Relaxed crystal structures

C3S2 (Cmce), relaxed in r2SCAN+rVV10:
{"group": "Cmce", "cell": {"a": 6.137, "b": 5.14, "c": 12.958}, "sites": [["C", "4a", 0, 0, 0], ["C", "8f", 0, 0.1734, 0.0702], ["S", "8f", 0, 0.1171, 0.6563]]}

MgBeC (P4/nmm), relaxed in r2SCAN+rVV10:
{"group": "P4/nmm", "origin": 2, "cell": {"a": 3.196, "c": 5.302}, "sites": [["Be", "2a", 0.75, 0.25, 0], ["C", "2c", 0.25, 0.25, 0.2059], ["Mg", "2c", 0.25, 0.25, 0.6532]]}

Be2SiC2 (P42/nmc), relaxed in r2SCAN+rVV10:
{"group": "P4_2/nmc", "origin": 1, "cell": {"a": 3.047, "c": 8.829}, "sites": [["Si", "2a", 0, 0, 0], ["Be", "4c", 0, 0, 0.2733], ["C", "4d", 0, 0.5, 0.1285]]}

MgBe31C16 (I-43m), relaxed in r2SCAN+rVV10:
{"group": "I-43m", "cell": {"a": 8.742}, "sites": [["Mg", "2a", 0, 0, 0], ["Be", "6b", 0, 0.5, 0.5], ["Be", "8c", 0.2524, 0.2524, 0.2524], ["Be", "12e", 0.2614, 0, 0], ["Be", "12d", 0.25, 0.5, 0], ["Be", "24g", 0.2506, 0.2506, 1.0023], ["C", "8c", 0.1335, 0.1335, 0.1335], ["C", "24g", 0.376, 0.376, 0.1243]]}
